Relaxed point defects in Bi2Mo3O12 (P21/c)

Each is one defect in a periodic cell, named by the atoms that it adds and removes. Nearby atoms may have rearranged, and its site needn't be the most stable one. Unless it was free, the lattice is the bulk crystal's, which may come from another functional.

Nb in place of one Mo atom (Bi16Mo23NbO96, charge +1), loosely relaxed in r2SCAN:
136
Lattice="4.9315 0 -10.8857 7.7091 -11.4632 -0.0321 -7.7091 -11.4632 0.0321" pbc="T T T"
O 2.504 -17.896 -10.659
O 2.487 -6.403 -10.613
Bi 3.848 -15.542 -10.263
O 1.65 -14.824 -10.135
O 9.351 -14.838 -10.128
O 10.495 -9.159 -10.098
O 2.763 -9.074 -10.054
O -2.104 -12.031 -9.956
O 5.699 -11.98 -10.047
Mo 4.153 -10.107 -9.953
O 5.491 -9.012 -9.995
Bi 3.792 -4.254 -10.02
Mo 4.192 -21.621 -9.918
O 9.797 -11.825 -9.863
O 5.48 -20.45 -9.814
Mo -0.072 -15.521 -9.737
Mo 7.654 -15.502 -9.714
O 1.896 -11.771 -9.613
O 5.888 -14.955 -9.302
O 5.874 -3.543 -9.298
O 5.244 -17.832 -9.243
O 5.334 -6.404 -9.163
O 3.682 -13.744 -8.973
Mo 9.622 -12.995 -8.653
O 3.57 -2.419 -8.685
O 0.284 -16.738 -8.586
O 0.138 -13.758 -8.556
O 7.861 -13.636 -8.605
Mo 1.916 -13.134 -8.621
O 7.996 -16.677 -8.516
Bi 1.647 -18.795 -8.256
O 4.181 -10.87 -8.263
O 3.089 -16.402 -8.191
O -3.518 -10.905 -8.196
Bi 1.746 -7.265 -8.25
Bi 5.656 -12.985 -8.08
Bi -2.034 -13.07 -8.03
O 3.156 -5.154 -8.046
Mo 5.439 -18.802 -7.837
O 7.057 -10.913 -7.779
O -0.544 -7.927 -7.786
O 3.821 -19.638 -7.67
O -0.611 -10.982 -7.731
O 7.237 -7.878 -7.677
O 3.795 -8.114 -7.595
Mo 5.465 -7.24 -7.641
O 2.337 -15.393 -7.403
O 9.759 -12.134 -7.135
O 9.203 -9.257 -7.077
O 2.104 -12.529 -6.981
O 1.465 -9.226 -7.023
O 5.216 -17.546 -6.566
Mo -0.269 -9.791 -6.557
Mo 7.442 -9.756 -6.581
O 5.285 -6.048 -6.454
Bi 3.586 -21.513 -6.268
O 2.014 -17.863 -6.31
Bi 3.614 -9.951 -6.275
O 1.75 -6.299 -6.273
Mo 3.2 -4.421 -6.338
O 1.868 -3.317 -6.29
Nb 3.792 -16.156 -6.243
O -1.977 -9.134 -6.181
O 5.715 -9.07 -6.204
O 4.584 -3.377 -6.225
O 4.812 -14.686 -6.09
O -2.875 -12.133 -5.651
O 4.942 -12.038 -5.639
O 7.793 -10.76 -5.175
O 0.104 -10.786 -5.134
O 0.362 -19.516 -4.75
O -0.762 -13.78 -4.679
O 0.319 -8.075 -4.686
Mo 1.746 -18.497 -4.572
O 6.96 -13.806 -4.615
O 3.047 -8.153 -4.607
Mo 1.707 -7.045 -4.572
O 3.147 -5.171 -4.632
O 3.064 -19.62 -4.494
O -0.202 -16.804 -4.543
O 3.095 -16.498 -4.535
Bi 1.385 -12.763 -4.472
Bi 1.379 -1.467 -4.51
O -0.411 -5.365 -4.401
Mo -2.492 -13.166 -4.257
Mo 5.238 -13.134 -4.284
O -4.247 -13.707 -3.797
O 3.465 -13.653 -3.839
O -4.831 -10.808 -3.69
O 2.835 -10.783 -3.713
Mo -0.481 -15.636 -3.336
O -2.268 -15.065 -3.279
O 1.145 -14.723 -3.255
O 5.424 -15.016 -3.154
Mo -0.529 -4.188 -3.188
O 1.16 -3.35 -3.238
O -2.141 -12.023 -3.034
O 5.58 -12.027 -3.017
O 1.74 -6.321 -2.863
O 1.738 -17.781 -2.848
Bi 6.935 -9.978 -2.782
Bi -0.798 -9.914 -2.74
Bi 3.241 -4.22 -2.672
Bi 3.218 -15.543 -2.578
O 8.413 -12.06 -2.592
O 0.685 -11.958 -2.552
O 4.608 -6.297 -2.429
O -3.124 -6.247 -2.35
O 1.306 -20.524 -2.191
Mo -4.738 -9.929 -2.176
Mo 2.958 -9.922 -2.176
O 4.735 -9.355 -2.226
O -2.973 -9.303 -2.194
O 1.298 -9.049 -2.165
O -0.41 -16.49 -1.806
O -0.403 -5.06 -1.669
O -0.999 -19.453 -1.593
O -1.011 -7.948 -1.572
Mo 4.952 -7.441 -1.202
Mo -2.779 -7.41 -1.148
Bi 1.087 -18.633 -0.952
O -4.935 -11.094 -0.963
O 2.742 -11.111 -0.981
O -0.555 -13.803 -0.851
Bi 1.082 -7.158 -0.897
O 2.159 -13.774 -0.792
Mo 0.805 -12.699 -0.848
O -0.754 -10.871 -0.759
O 7.1 -10.854 -0.796
O -4.497 -8.07 -0.766
O 3.221 -8.1 -0.813
O -0.586 -2.4 -0.801
Mo 0.746 -1.288 -0.831
O -5.586 -13.79 -0.67
O 2.356 -5.027 -0.325
O 2.344 -16.492 -0.245

Nb in place of one Mo atom (Bi16Mo23NbO96, charge +3), loosely relaxed in r2SCAN:
136
Lattice="4.9315 0 -10.8857 7.7091 -11.4632 -0.0321 -7.7091 -11.4632 0.0321" pbc="T T T"
O 2.581 -6.448 -10.677
O 2.575 -17.811 -10.637
O 10.56 -9.077 -10.162
O 5.558 -20.531 -10.059
Nb 7.673 -15.098 -10.146
O 1.738 -14.873 -10.129
O 9.515 -14.794 -10.129
O 2.813 -9.146 -10.09
Mo 4.21 -21.615 -9.991
Bi 3.707 -15.873 -10.014
O -2.075 -12.025 -10.028
O 5.494 -12.03 -10.039
Mo 4.193 -10.19 -9.975
O 5.507 -9.078 -10.03
Bi 3.909 -4.25 -9.979
O 2.289 -11.79 -9.886
O 9.962 -11.733 -9.842
Mo -0.037 -15.492 -9.718
O 5.94 -3.494 -9.252
O 5.259 -17.915 -9.215
O 5.344 -6.402 -9.155
O 5.879 -15.084 -8.925
O 3.651 -13.874 -8.684
O 0.23 -13.608 -8.727
O 7.911 -13.381 -8.723
Mo 2.005 -12.988 -8.707
Mo 9.708 -12.899 -8.635
O 3.643 -2.373 -8.647
O 0.335 -16.652 -8.523
O 6.937 -15.896 -8.409
Bi 1.7 -18.78 -8.225
O -3.415 -10.854 -8.233
O 4.278 -10.844 -8.215
Bi 1.776 -7.358 -8.247
O 3.114 -16.624 -8.072
Bi -1.978 -12.947 -8.065
O 3.133 -5.109 -8.062
Bi 5.637 -12.777 -7.987
O -0.618 -10.885 -7.809
Mo 5.434 -18.73 -7.672
O 7.011 -10.885 -7.732
O -0.494 -7.838 -7.669
O 3.783 -19.633 -7.622
O 3.794 -8.123 -7.596
O 7.224 -7.873 -7.646
Mo 5.471 -7.228 -7.621
O 2.058 -12.175 -7.166
O 9.828 -12.051 -7.107
O 1.517 -9.215 -7.061
O 9.178 -9.252 -7.028
Mo -0.278 -9.736 -6.588
O 5.193 -17.532 -6.493
Mo 7.417 -9.718 -6.518
O 5.275 -6.034 -6.444
Bi 3.579 -21.479 -6.311
O 1.781 -17.801 -6.279
Mo 3.227 -15.931 -6.34
O 1.733 -6.289 -6.325
Mo 3.144 -4.401 -6.347
O 1.828 -3.261 -6.336
O 4.586 -14.881 -6.19
O 1.884 -14.825 -6.237
Bi 3.567 -9.93 -6.225
O -1.985 -9.093 -6.191
O 4.541 -3.399 -6.167
O 5.703 -9.05 -6.145
O 4.909 -12.193 -5.778
O -2.822 -12.197 -5.725
O 0.097 -10.762 -5.207
O 7.75 -10.767 -5.128
O 0.319 -19.588 -4.711
O -0.764 -13.887 -4.68
O 6.947 -13.857 -4.701
O 0.328 -8.092 -4.694
O 3.036 -8.12 -4.676
O 3.034 -19.648 -4.597
Mo 1.704 -18.541 -4.568
O 3.178 -16.71 -4.647
Bi 1.377 -13.038 -4.641
Mo 1.69 -7.017 -4.594
O 3.051 -5.156 -4.636
Bi 1.381 -1.474 -4.543
O -0.321 -16.915 -4.392
O -0.258 -5.423 -4.447
Mo -2.487 -13.208 -4.303
Mo 5.228 -13.221 -4.324
O 3.469 -13.741 -3.887
O -4.261 -13.699 -3.817
O -4.825 -10.82 -3.732
O 2.928 -10.787 -3.723
O 5.435 -15.083 -3.264
O 1.154 -14.827 -3.274
Mo -0.496 -4.238 -3.253
O 1.149 -3.333 -3.255
Mo -0.522 -15.693 -3.237
O -2.299 -15.082 -3.233
O -2.104 -12.034 -3.122
O 5.569 -12.039 -3.139
O 1.768 -17.815 -2.853
Bi 6.979 -9.96 -2.787
Bi -0.733 -9.9 -2.836
O 1.778 -6.369 -2.848
Bi 3.26 -15.767 -2.732
Bi 3.228 -4.212 -2.674
O 0.723 -12.083 -2.625
O 8.414 -12.072 -2.63
O -3.07 -6.302 -2.405
O 4.629 -6.327 -2.401
O -2.913 -9.342 -2.256
O 1.345 -20.555 -2.193
Mo -4.69 -9.964 -2.206
Mo 3.012 -9.976 -2.182
O 4.781 -9.325 -2.223
O 1.364 -9.083 -2.173
O -0.415 -16.487 -1.672
O -0.379 -5.082 -1.731
O -0.955 -19.434 -1.6
O -0.937 -7.993 -1.614
Mo -2.716 -7.451 -1.183
Mo 5.005 -7.448 -1.175
O -0.68 -13.817 -0.961
O 2.791 -11.183 -1.009
O -4.872 -11.148 -1.012
Bi 1.17 -18.682 -0.862
Mo 0.592 -12.689 -0.926
O -0.612 -10.908 -0.868
Bi 1.127 -7.211 -0.904
Mo 0.765 -1.325 -0.876
O 7.041 -10.916 -0.847
O -4.427 -8.129 -0.796
O 3.294 -8.104 -0.762
O -0.564 -2.435 -0.818
O -5.563 -13.827 -0.716
O 2.003 -13.833 -0.605
O 2.387 -5.046 -0.268
O 2.501 -16.616 -0.241

Nb in place of one Mo atom (Bi16Mo23NbO96, atomic moments summing to 0.9 μB), loosely relaxed in r2SCAN:
136
Lattice="4.9315 0 -10.8857 7.7091 -11.4632 -0.0321 -7.7091 -11.4632 0.0321" pbc="T T T"
O 2.519 -17.901 -10.611
O 2.537 -6.424 -10.618
O 9.485 -14.767 -10.163
O 2.82 -9.108 -10.183
O 10.536 -9.116 -10.179
O 1.669 -14.796 -10.107
O 5.53 -9.056 -10.068
Mo 4.213 -21.613 -10.003
O 5.537 -20.497 -10.031
Bi 3.83 -15.694 -9.994
O -2.105 -12.016 -10.013
O 5.595 -12.035 -10.049
Mo 4.19 -10.155 -10.01
Bi 3.823 -4.217 -10.012
O 2.127 -11.769 -9.867
O 9.878 -11.778 -9.914
Nb 7.678 -15.461 -9.826
Mo -0.037 -15.47 -9.713
O 5.836 -14.948 -9.264
O 5.919 -3.472 -9.278
O 5.33 -17.866 -9.214
O 5.367 -6.414 -9.164
O 3.576 -13.846 -8.69
O 7.886 -13.58 -8.687
Mo 1.928 -12.955 -8.67
Mo 9.661 -12.979 -8.735
O 3.633 -2.38 -8.689
O 0.171 -13.587 -8.623
O 0.352 -5.311 -8.612
O 0.335 -16.626 -8.505
O 4.21 -10.835 -8.29
Bi 1.693 -18.73 -8.244
O -3.471 -10.843 -8.248
Bi 1.656 -7.166 -8.248
Bi -2.018 -12.978 -8.054
Bi 5.695 -13.022 -8.102
O 3.171 -16.574 -8.044
O 3.179 -5.113 -8.041
O -0.626 -10.894 -7.803
O 7.069 -10.89 -7.834
Mo 5.459 -18.708 -7.678
O -0.485 -7.87 -7.681
O 7.231 -7.868 -7.672
O 3.792 -19.579 -7.631
O 3.807 -8.122 -7.623
Mo 5.454 -7.245 -7.633
O 9.776 -12.148 -7.196
O 2.048 -12.12 -7.135
O 9.205 -9.224 -7.08
O 1.48 -9.213 -7.025
Mo 7.433 -9.75 -6.616
Mo -0.265 -9.748 -6.583
O 5.27 -17.515 -6.49
O 5.24 -6.048 -6.445
Bi 3.575 -21.443 -6.334
O 1.787 -17.76 -6.284
Mo 3.208 -15.885 -6.328
O 1.872 -14.78 -6.265
Bi 3.553 -9.967 -6.335
O 1.784 -6.277 -6.267
Mo 3.222 -4.427 -6.316
O 1.884 -3.325 -6.266
O 4.583 -14.844 -6.178
O -1.992 -9.075 -6.212
O 5.72 -9.095 -6.209
O 4.596 -3.376 -6.168
O -2.843 -12.154 -5.652
O 4.836 -12.162 -5.662
O 0.061 -10.783 -5.183
O 7.79 -10.784 -5.221
O 0.341 -19.555 -4.703
O 6.904 -13.852 -4.659
O 0.34 -8.08 -4.69
O 3.056 -19.616 -4.62
Mo 1.721 -18.516 -4.581
O 3.144 -16.659 -4.621
O -0.776 -13.848 -4.638
Bi 1.363 -12.948 -4.563
O 3.053 -8.144 -4.601
Mo 1.72 -7.037 -4.558
O 3.144 -5.177 -4.601
Bi 1.356 -1.494 -4.566
O -0.338 -16.881 -4.436
O -0.35 -5.412 -4.416
Mo -2.508 -13.188 -4.26
Mo 5.187 -13.177 -4.267
O -4.273 -13.708 -3.803
O 3.425 -13.709 -3.803
O -4.829 -10.799 -3.695
O 2.874 -10.789 -3.72
O 1.144 -14.829 -3.263
O 1.132 -3.352 -3.262
Mo -0.535 -15.693 -3.243
O -2.301 -15.074 -3.195
O 5.396 -15.067 -3.19
Mo -0.536 -4.221 -3.224
O 5.567 -12.022 -3.061
O -2.142 -12.039 -3.044
O 1.766 -17.798 -2.861
Bi -0.759 -9.945 -2.79
Bi 6.96 -9.929 -2.822
O 1.753 -6.343 -2.836
Bi 3.189 -15.73 -2.65
O 0.708 -12.085 -2.603
O 8.416 -12.08 -2.643
Bi 3.216 -4.221 -2.645
O 4.604 -6.294 -2.371
O -3.113 -6.293 -2.343
O 1.342 -20.509 -2.204
Mo -4.727 -9.949 -2.173
Mo 2.993 -9.948 -2.193
O -2.956 -9.326 -2.2
O 4.77 -9.337 -2.234
O 1.325 -9.074 -2.176
O -0.411 -16.539 -1.717
O -0.415 -5.065 -1.699
O -0.968 -19.425 -1.595
O -0.98 -7.969 -1.607
Mo 4.975 -7.453 -1.164
Mo -2.735 -7.452 -1.131
O -4.954 -11.127 -0.972
O 2.782 -11.142 -1.006
Bi 1.152 -18.612 -0.876
Mo 0.735 -12.772 -0.881
O 7.074 -10.887 -0.872
Bi 1.107 -7.217 -0.867
Mo 0.752 -1.293 -0.881
O -0.596 -13.88 -0.848
O -0.666 -10.918 -0.841
O 3.247 -8.118 -0.785
O -0.576 -2.408 -0.833
O -5.579 -13.799 -0.714
O 2.114 -13.829 -0.743
O -4.464 -8.099 -0.734
O 2.373 -16.557 -0.494
O 2.387 -5.031 -0.258

Nb in place of one Mo atom (Bi16Mo23NbO96, charge +2, atomic moments summing to 0.9 μB), loosely relaxed in r2SCAN:
136
Lattice="4.9315 0 -10.8857 7.7091 -11.4632 -0.0321 -7.7091 -11.4632 0.0321" pbc="T T T"
O 2.579 -6.459 -10.686
O 2.558 -17.862 -10.626
O 5.549 -20.505 -10.074
O 1.718 -14.843 -10.108
O 2.825 -9.159 -10.132
O 10.542 -9.091 -10.139
Mo 4.202 -21.611 -9.985
Bi 3.795 -15.792 -9.959
Nb 7.552 -14.766 -9.953
O -2.074 -12.017 -10.009
O 5.499 -12.047 -10.04
Mo 4.202 -10.194 -9.97
O 5.512 -9.081 -10.017
Bi 3.883 -4.224 -9.958
O 9.491 -14.719 -9.903
O 2.255 -11.787 -9.93
O 7.851 -16.885 -9.763
O 9.996 -11.745 -9.841
Mo -0.03 -15.479 -9.717
O 5.299 -17.856 -9.178
O 5.93 -3.484 -9.25
O 5.918 -14.981 -9.072
O 5.346 -6.388 -9.132
O 3.593 -13.869 -8.666
O 0.187 -13.57 -8.734
O 7.866 -13.286 -8.69
Mo 1.954 -12.97 -8.741
Mo 9.767 -12.916 -8.642
O 3.704 -2.337 -8.628
O 0.336 -16.627 -8.506
Bi 1.692 -18.751 -8.21
O 4.236 -10.857 -8.221
O -3.42 -10.817 -8.227
Bi 1.786 -7.344 -8.245
O 3.134 -16.602 -8.043
Bi -1.947 -12.937 -8.04
Bi 5.523 -12.854 -7.954
O 3.161 -5.117 -8.047
O -0.625 -10.846 -7.831
O 7.002 -10.843 -7.774
O -0.483 -7.812 -7.671
O 3.794 -19.58 -7.598
Mo 5.451 -18.694 -7.648
O 3.802 -8.128 -7.602
O 7.222 -7.842 -7.627
Mo 5.468 -7.217 -7.601
O 2.015 -12.157 -7.199
O 9.846 -12.077 -7.111
O 1.512 -9.203 -7.058
O 9.186 -9.231 -7.042
Mo -0.274 -9.716 -6.594
O 5.252 -17.487 -6.47
Mo 7.417 -9.723 -6.548
O 5.247 -6.032 -6.416
O 1.84 -3.261 -6.388
Bi 3.571 -21.434 -6.297
O 1.789 -17.775 -6.257
Mo 3.207 -15.902 -6.328
O 1.73 -6.275 -6.324
Mo 3.158 -4.393 -6.341
O 1.856 -14.805 -6.239
O 4.565 -14.84 -6.204
Bi 3.569 -9.921 -6.224
O -1.973 -9.067 -6.177
O 4.547 -3.382 -6.156
O 5.697 -9.056 -6.142
O -2.835 -12.155 -5.66
O 4.831 -12.158 -5.689
O 0.097 -10.767 -5.227
O 7.76 -10.794 -5.184
O 0.316 -19.59 -4.688
O -0.775 -13.863 -4.687
O 6.91 -13.83 -4.691
Bi 1.348 -13.024 -4.658
O 0.333 -8.081 -4.699
O 3.04 -8.099 -4.672
O 3.033 -19.644 -4.577
Mo 1.691 -18.542 -4.551
O 3.186 -16.668 -4.625
Mo 1.692 -7.003 -4.589
O 3.037 -5.136 -4.626
Bi 1.383 -1.435 -4.525
O -0.33 -16.91 -4.403
O -0.272 -5.406 -4.449
Mo -2.5 -13.191 -4.272
Mo 5.21 -13.196 -4.283
O 3.439 -13.748 -3.857
O -4.267 -13.701 -3.797
O -4.851 -10.829 -3.723
O 2.91 -10.768 -3.672
O 5.411 -15.08 -3.252
O 1.151 -14.811 -3.294
Mo -0.506 -4.224 -3.252
Mo -0.521 -15.691 -3.242
O -2.293 -15.082 -3.214
O 1.128 -3.323 -3.248
O 5.546 -12.056 -3.056
O -2.112 -12.045 -3.064
Bi -0.746 -9.884 -2.858
O 1.743 -17.838 -2.847
Bi 6.92 -9.984 -2.804
O 1.76 -6.358 -2.845
Bi 3.265 -15.702 -2.737
Bi 3.226 -4.208 -2.657
O 0.704 -12.063 -2.644
O 8.4 -12.069 -2.609
O -3.088 -6.304 -2.404
O 4.589 -6.329 -2.378
O -2.929 -9.353 -2.268
O 1.31 -20.594 -2.175
Mo -4.697 -9.971 -2.199
O 1.339 -9.061 -2.177
Mo 2.97 -9.974 -2.128
O 4.742 -9.37 -2.138
O -0.375 -16.474 -1.685
O -0.402 -5.069 -1.734
O -0.994 -19.458 -1.605
O -0.961 -7.994 -1.64
Mo -2.735 -7.462 -1.192
Mo 4.95 -7.457 -1.147
O -4.847 -11.152 -1.002
O 2.674 -11.19 -0.96
Bi 1.05 -18.805 -0.894
O -0.62 -13.801 -0.947
Mo 0.61 -12.63 -0.936
O -0.585 -10.903 -0.879
Bi 1.093 -7.189 -0.895
Mo 0.733 -1.316 -0.857
O 7.024 -10.911 -0.835
O -4.445 -8.136 -0.808
O -0.603 -2.42 -0.795
O -5.594 -13.818 -0.712
O 2.082 -13.838 -0.67
O 3.233 -8.095 -0.732
O 2.381 -5.035 -0.257
O 2.509 -16.692 -0.152

Nb in place of one Mo atom (Bi16Mo23NbO96, charge -1), loosely relaxed in r2SCAN:
136
Lattice="4.9315 0 -10.8857 7.7091 -11.4632 -0.0321 -7.7091 -11.4632 0.0321" pbc="T T T"
O 2.517 -17.902 -10.63
O 2.535 -6.411 -10.639
O 9.477 -14.783 -10.152
O 2.824 -9.108 -10.177
O 10.529 -9.118 -10.17
O 1.667 -14.796 -10.108
O 5.534 -9.057 -10.063
Mo 4.206 -21.618 -9.998
O 5.529 -20.51 -10.014
Bi 3.839 -15.702 -9.986
O -2.109 -12.023 -10.015
O 5.59 -12.039 -10.045
Mo 4.192 -10.155 -10.008
Bi 3.814 -4.223 -10.02
O 2.131 -11.77 -9.875
O 9.877 -11.788 -9.925
Nb 7.67 -15.501 -9.794
Mo -0.036 -15.469 -9.708
O 5.923 -3.471 -9.273
O 5.332 -17.864 -9.182
O 5.83 -14.955 -9.238
O 5.366 -6.417 -9.162
O 3.574 -13.845 -8.693
O 7.883 -13.574 -8.685
Mo 1.929 -12.955 -8.675
Mo 9.656 -12.988 -8.744
O 3.633 -2.384 -8.693
O 0.172 -13.583 -8.623
O 0.337 -16.622 -8.496
O 0.36 -5.304 -8.535
O 4.207 -10.832 -8.288
Bi 1.639 -7.159 -8.252
Bi 1.697 -18.728 -8.243
O -3.477 -10.851 -8.243
Bi -2.023 -12.981 -8.055
Bi 5.699 -13.031 -8.098
O 3.17 -16.577 -8.04
O 3.19 -5.114 -8.038
O -0.629 -10.893 -7.801
O 7.068 -10.884 -7.835
Mo 5.455 -18.708 -7.654
O -0.486 -7.871 -7.659
O 7.231 -7.868 -7.676
O 3.793 -19.583 -7.622
O 3.813 -8.124 -7.615
Mo 5.455 -7.246 -7.63
O 9.775 -12.153 -7.206
O 2.049 -12.115 -7.143
O 9.207 -9.223 -7.084
O 1.478 -9.218 -7.012
Mo -0.267 -9.75 -6.577
Mo 7.437 -9.747 -6.614
O 5.257 -17.52 -6.46
O 5.247 -6.05 -6.439
Bi 3.571 -21.45 -6.327
O 1.784 -17.76 -6.289
Mo 3.205 -15.884 -6.321
O 1.869 -14.776 -6.267
Bi 3.557 -9.967 -6.332
O 1.8 -6.286 -6.264
Mo 3.222 -4.428 -6.318
O 1.884 -3.326 -6.273
O 4.584 -14.842 -6.188
O -1.996 -9.082 -6.196
O 5.727 -9.092 -6.199
O 4.596 -3.377 -6.169
O -2.855 -12.151 -5.654
O 4.851 -12.149 -5.678
O 0.051 -10.785 -5.176
O 7.805 -10.781 -5.225
O 0.348 -19.548 -4.706
O -0.784 -13.843 -4.656
O 6.925 -13.836 -4.696
O 0.341 -8.078 -4.683
O 3.063 -19.61 -4.62
Mo 1.729 -18.506 -4.578
O 3.136 -16.646 -4.62
Bi 1.375 -12.946 -4.563
O 3.055 -8.146 -4.59
Mo 1.723 -7.037 -4.554
O 3.142 -5.173 -4.599
Bi 1.355 -1.489 -4.576
O -0.329 -16.872 -4.45
O -0.331 -5.406 -4.442
Mo -2.505 -13.186 -4.264
Mo 5.199 -13.176 -4.287
O -4.266 -13.709 -3.801
O 3.439 -13.694 -3.831
O -4.821 -10.801 -3.7
O 2.86 -10.792 -3.722
Mo -0.53 -15.688 -3.251
O 1.135 -14.814 -3.267
O 1.138 -3.343 -3.269
O -2.298 -15.071 -3.197
O 5.417 -15.065 -3.228
Mo -0.53 -4.217 -3.246
O 5.577 -12.028 -3.073
O -2.138 -12.039 -3.045
O 1.765 -17.798 -2.861
Bi -0.764 -9.946 -2.79
Bi 6.962 -9.922 -2.822
O 1.755 -6.342 -2.834
Bi 3.197 -15.707 -2.625
O 0.705 -12.085 -2.601
O 8.421 -12.078 -2.645
Bi 3.218 -4.212 -2.646
O -3.107 -6.307 -2.366
O 4.598 -6.297 -2.39
O 1.343 -20.519 -2.21
Mo 2.983 -9.951 -2.193
Mo -4.73 -9.948 -2.177
O -2.957 -9.328 -2.209
O 4.755 -9.349 -2.24
O 1.317 -9.074 -2.175
O -0.413 -16.538 -1.729
O -0.412 -5.063 -1.721
O -0.992 -19.433 -1.614
O -0.978 -7.973 -1.607
Mo 4.972 -7.456 -1.182
Mo -2.737 -7.449 -1.142
O -4.948 -11.128 -0.973
O 2.774 -11.141 -1
Bi 1.161 -18.584 -0.86
Mo 0.731 -12.775 -0.88
O 7.071 -10.886 -0.873
Bi 1.106 -7.213 -0.87
Mo 0.749 -1.293 -0.887
O -0.601 -13.882 -0.848
O -0.666 -10.917 -0.839
O 3.238 -8.12 -0.792
O -0.581 -2.406 -0.844
O -5.582 -13.801 -0.718
O 2.11 -13.828 -0.748
O -4.462 -8.098 -0.74
O 2.345 -16.583 -0.413
O 2.385 -5.035 -0.25
